Relaxed surfaces of Rh3Te8 (R-3)

Miller indices refer to the conventional cell with roughly a = 9.3 Å, c = 11.1 Å. A slab's termination, or an adsorbate's site, needn't be the most stable one. Unless it was free, the lattice is the bulk crystal's, which may come from another functional.

A (02-21) slab with CO added as an adsorbate (CORh6Te16), relaxed in RPBE with the first 11 atoms held:
24
Lattice="9.2536 0 0 -4.4933 8.0895 0 0 0 21.0951" pbc="T T F"
Te -1.423 5.075 5.5
Te 1.139 0.827 5.939
Te 1.324 4.811 6.045
Te 4.563 6.453 6.195
Rh 0.004 2.822 7.432
Rh -2.267 6.739 7.449
Rh 2.274 6.844 7.5
Te 4.486 0.039 7.863
Te 7.935 0.776 8.801
Te -1.203 4.769 8.791
Te 2.216 2.759 8.852
Te -3.437 7.502 9.747
Te 2.36 5.481 9.75
Te 5.766 3.483 9.86
Te 4.467 0.185 10.719
Rh 2.184 1.436 11.081
Rh 6.772 1.414 11.154
Rh 4.652 5.494 11.278
Te -0.079 1.866 12.395
C 6.071 5.582 12.53
Te 3.307 3.396 12.609
Te 3.346 7.473 12.668
O -2.326 5.672 13.301
Te 5.547 1.984 13.497
